Relaxed surfaces of GaSe (R3m)

Miller indices refer to the conventional cell with roughly a = 3.8 Å, c = 24.1 Å. A slab's termination, or an adsorbate's site, needn't be the most stable one. Unless it was free, the lattice is the bulk crystal's, which may come from another functional.

A (11-20) slab (14 Ga and 14 Se atoms), relaxed in r2SCAN+rVV10:
28
Lattice="6.5046 0 0 2.1682 8.0299 0 0 0 25.2064" pbc="T T F"
Se 2.186 2.391 6.839
Se 4.39 5.638 6.851
Ga 6.821 1.198 7.444
Ga 2.491 6.787 7.448
Ga 3.182 1.237 8.731
Ga 5.367 6.818 8.735
Se 5.328 2.454 8.848
Se 7.497 5.567 8.87
Ga 6.428 1.232 10.736
Se 2.112 2.341 10.705
Se 4.286 5.709 10.705
Ga 2.094 6.811 10.739
Ga 3.177 1.22 12.603
Se 5.348 2.395 12.603
Se 7.518 5.648 12.603
Ga 5.35 6.83 12.603
Ga 6.428 1.232 14.471
Se 2.112 2.341 14.501
Se 4.286 5.709 14.501
Ga 2.094 6.811 14.467
Se 7.497 5.567 16.337
Se 5.328 2.454 16.358
Ga 3.182 1.237 16.476
Ga 5.367 6.818 16.471
Ga 6.821 1.198 17.762
Ga 2.491 6.787 17.759
Se 2.186 2.391 18.368
Se 4.39 5.638 18.356
